Relaxed structures: Pa-3 CuS2(100) on Pm-3m NdZn(100)

2 cells of CuS2(100) on 5 of NdZn(100), with [01-1] along [012]; the film is strained by +0.2% and +0.2% in the plane and +0.1% along its normal. The learned potential PET-MAD placed the film on the substrate, for up to three pairs of terminations. DFT then relaxed up to 6 Å on each side of the interface, with the rest of the substrate held and the rest of the film rigid, and the same atoms of each slab alone.

The interface (16 Cu, 20 Nd, 32 S and 20 Zn atoms), relaxed in r2SCAN+rVV10:
88
Lattice="3.6519 7.3038 0 -7.3038 3.6519 0 0 0 40.32" pbc="T T F"
Zn -1.818 1.819 7.399
Zn -5.47 5.471 7.399
Zn -1.818 5.471 7.399
Zn 1.834 5.471 7.399
Zn -1.818 9.123 7.399
Nd -3.648 3.645 9.143
Nd 0.004 3.645 9.143
Nd -3.648 7.297 9.143
Nd 0.004 7.297 9.143
Nd -3.648 10.949 9.143
Zn -1.821 1.824 11.046
Zn -5.473 5.476 11.046
Zn -1.821 5.476 11.046
Zn 1.831 5.476 11.046
Zn -1.821 9.128 11.046
Nd 0 0 12.965
Nd -3.652 3.652 12.965
Nd 0 3.652 12.965
Nd -3.652 7.304 12.965
Nd 0 7.304 12.965
Zn -1.826 1.826 14.791
Zn -5.478 5.478 14.791
Zn -1.826 5.478 14.791
Zn 1.826 5.478 14.791
Zn -1.826 9.13 14.791
Nd -0.01 7.203 16.544
Nd -0.066 0.115 16.579
Nd -3.693 3.58 16.631
Nd 0.087 3.67 16.616
Nd -3.601 7.316 16.578
Zn -1.961 9.236 18.317
Zn -1.803 1.975 18.422
Zn -5.292 5.369 18.431
Zn 2.02 5.533 18.383
Zn -2.12 5.308 18.491
Nd -0.083 7.29 19.825
Nd 0.037 3.921 20.109
Nd 0.007 0.149 20.347
Nd -3.699 7.199 20.319
Nd -3.437 3.272 20.981
S 1.452 7.883 22.103
S -1.647 8.487 22.07
S 0.806 2.231 22.199
S 0.487 5.957 22.38
S -3.587 9.207 22.523
S -3.265 5.558 22.582
S -0.916 3.474 22.75
Cu -4.683 7.266 23.304
Cu -1.406 6.533 23.449
Cu -6.392 3.995 23.474
Cu -2.553 2.203 23.691
S -4.114 3.917 23.688
S -5.012 6.905 25.489
S 0.125 0.761 25.551
S -1.746 6.365 25.627
S 0.562 8.693 25.675
Cu 0.049 3.086 26.303
Cu -3.65 4.987 26.296
Cu 1.843 6.814 26.298
Cu -1.823 8.614 26.356
S -0.087 5.478 26.49
S -4.179 8.521 26.483
S -2.296 2.978 26.74
S -5.626 3.65 26.704
S 0.803 2.776 28.534
S -3.223 5.714 28.525
S 2.254 7.54 28.525
S -1.023 8.254 28.534
Cu -6.351 4.081 29.149
Cu -0.873 5.907 29.149
Cu -2.682 2.207 29.151
Cu -4.508 7.685 29.151
S -3.983 4.204 29.649
S 1.495 6.03 29.649
S -0.714 3.525 29.654
S -2.54 9.003 29.654
S 0.293 0.809 31.555
S -2.981 1.506 31.555
S -1.533 6.287 31.555
S -4.807 6.984 31.555
Cu 0.085 3.271 31.828
Cu -3.495 4.886 31.826
Cu 1.982 6.712 31.826
Cu -1.741 8.749 31.828
S -2.18 3.047 32.622
S -5.442 3.708 32.617
S 0.036 5.534 32.617
S -4.006 8.525 32.622

The strained slab of Pa-3 CuS2(100) alone (16 Cu and 32 S atoms), relaxed in r2SCAN+rVV10:
48
Lattice="3.6519 7.3038 0 -7.3038 3.6519 0 0 0 23.04" pbc="T T F"
S 1.031 2.784 6.595
S -3.025 5.825 6.594
S 2.452 7.651 6.594
S -0.795 8.262 6.595
Cu -2.538 2.185 7.323
Cu -6.24 4.163 7.323
Cu -0.762 5.989 7.323
Cu -4.364 7.663 7.323
S -0.546 3.563 7.624
S -3.819 4.255 7.625
S 1.659 6.082 7.625
S -2.372 9.041 7.624
S 0.281 0.802 9.54
S -1.545 6.28 9.54
S -4.817 6.961 9.54
S 0.661 8.787 9.54
Cu 0.131 3.174 10.056
Cu -3.513 4.972 10.053
Cu 1.965 6.798 10.053
Cu -1.695 8.652 10.056
S -2.234 2.996 10.655
S -5.512 3.695 10.656
S -0.034 5.521 10.656
S -4.06 8.474 10.655
S 0.881 2.791 12.371
S -3.145 5.729 12.363
S 2.333 7.555 12.363
S -0.945 8.269 12.371
Cu -2.604 2.222 12.989
Cu -6.273 4.096 12.987
Cu -0.795 5.922 12.987
Cu -4.43 7.7 12.989
S -0.635 3.54 13.492
S -3.905 4.219 13.487
S 1.573 6.045 13.487
S -2.461 9.018 13.492
S 0.372 0.824 15.392
S -2.903 1.521 15.393
S -1.454 6.302 15.392
S -4.729 6.999 15.393
Cu 0.164 3.286 15.666
Cu -3.417 4.901 15.664
Cu 2.061 6.727 15.664
Cu -1.662 8.764 15.666
S -2.102 3.062 16.459
S -5.363 3.723 16.455
S 0.115 5.549 16.455
S -3.928 8.54 16.459
